Relaxed surfaces of FeCo6 (R-3)

Miller indices refer to the conventional cell with roughly a = 6.6 Å, c = 6.1 Å. A slab's termination, or an adsorbate's site, needn't be the most stable one. Unless it was free, the lattice is the bulk crystal's, which may come from another functional.

A (0001) slab (24 Co and 4 Fe atoms, net moment 51.7 μB), relaxed in RPBE:
28
Lattice="6.6746 0 0 3.3373 5.7804 0 0 0 20.3567" pbc="T T F"
Fe 0 0 7.047
Co 6.195 2.479 7.134
Co 8.105 4.125 7.134
Co 5.724 4.956 7.134
Co 4.27 0.821 7.152
Co 1.914 1.672 7.152
Co 3.828 3.287 7.152
Co 2.837 0.563 9.132
Co 7.161 1.358 9.137
Co 4.768 2.176 9.132
Co 2.406 3.042 9.132
Fe 6.675 3.854 9.139
Co 4.27 4.68 9.137
Co 8.593 5.523 9.137
Co 1.419 0.258 11.22
Co 5.742 1.1 11.22
Fe 3.337 1.927 11.218
Co 7.606 2.739 11.225
Co 5.243 3.604 11.225
Co 2.851 4.423 11.22
Co 7.174 5.218 11.225
Co 4.288 0.824 13.223
Co 1.907 1.655 13.223
Co 6.183 2.493 13.205
Co 3.817 3.301 13.223
Co 8.098 4.108 13.205
Co 5.742 4.959 13.205
Fe 0 0 13.31

A (0001) slab with N added as an adsorbate (24 Co, 4 Fe and 1 N atoms, net moment 49.3 μB), relaxed in RPBE with the first 14 atoms held:
29
Lattice="6.6746 0 0 3.3373 5.7804 0 0 0 20.3567" pbc="T T F"
Fe 0 0 5.797
Co 4.27 0.821 5.902
Co 1.914 1.672 5.902
Co 6.195 2.479 5.884
Co 3.828 3.287 5.902
Co 8.105 4.125 5.884
Co 5.724 4.956 5.884
Co 2.837 0.563 7.882
Co 7.161 1.358 7.887
Co 4.768 2.176 7.882
Co 2.406 3.042 7.882
Fe 6.675 3.854 7.889
Co 4.27 4.68 7.887
Co 8.593 5.523 7.887
Co 1.416 0.261 9.965
Co 5.737 1.108 9.957
Fe 3.336 1.938 9.975
Co 7.609 2.745 9.988
Co 5.241 3.602 9.976
Co 2.852 4.434 9.972
Co 7.176 5.218 9.98
Co 4.268 0.858 11.945
Co 6.177 2.502 11.936
Co 5.769 4.976 11.927
Co 1.888 1.62 11.953
Co 3.858 3.286 12.04
Co 8.053 4.1 12.032
Fe 6.669 0.058 12.065
N 2.852 4.404 12.981

A (0001) slab with N added as an adsorbate (24 Co, 4 Fe and 1 N atoms, net moment 49.4 μB), relaxed in RPBE with the first 14 atoms held:
29
Lattice="6.6746 0 0 3.3373 5.7804 0 0 0 20.3567" pbc="T T F"
Fe 0 0 5.797
Co 4.27 0.821 5.902
Co 1.914 1.672 5.902
Co 6.195 2.479 5.884
Co 3.828 3.287 5.902
Co 8.105 4.125 5.884
Co 5.724 4.956 5.884
Co 2.837 0.563 7.882
Co 7.161 1.358 7.887
Co 4.768 2.176 7.882
Co 2.406 3.042 7.882
Fe 6.675 3.854 7.889
Co 4.27 4.68 7.887
Co 8.593 5.523 7.887
Co 1.418 0.263 9.972
Co 5.739 1.096 9.973
Fe 3.338 1.927 9.98
Co 7.615 2.735 9.976
Co 5.237 3.599 9.976
Co 2.857 4.421 9.973
Co 7.174 5.226 9.976
Co 6.224 2.501 11.93
Co 8.073 4.139 11.931
Co 5.73 4.921 11.93
Fe 0.001 0 12.018
Co 4.324 0.797 12.054
Co 1.868 1.637 12.054
Co 3.823 3.345 12.056
N 3.339 1.926 12.99

A (0001) slab with N added as an adsorbate (24 Co, 4 Fe and 1 N atoms, net moment 49.4 μB), relaxed in RPBE with the first 14 atoms held:
29
Lattice="6.6746 0 0 3.3373 5.7804 0 0 0 20.3567" pbc="T T F"
Fe 0 0 5.797
Co 4.27 0.821 5.902
Co 1.914 1.672 5.902
Co 6.195 2.479 5.884
Co 3.828 3.287 5.902
Co 8.105 4.125 5.884
Co 5.724 4.956 5.884
Co 2.837 0.563 7.882
Co 7.161 1.358 7.887
Co 4.768 2.176 7.882
Co 2.406 3.042 7.882
Fe 6.675 3.854 7.889
Co 4.27 4.68 7.887
Co 8.593 5.523 7.887
Co 1.434 0.254 9.962
Co 5.743 1.092 9.97
Fe 3.341 1.924 9.962
Co 7.614 2.747 9.981
Co 5.245 3.595 9.981
Co 2.852 4.418 9.967
Co 7.173 5.212 9.98
Co 1.887 1.679 11.943
Co 6.171 2.439 11.935
Co 3.814 3.284 11.944
Fe 0.028 0 12.014
Co 4.282 0.859 12.041
Co 8.14 4.081 12.025
Co 5.681 4.932 12.025
N 7.154 5.206 12.966
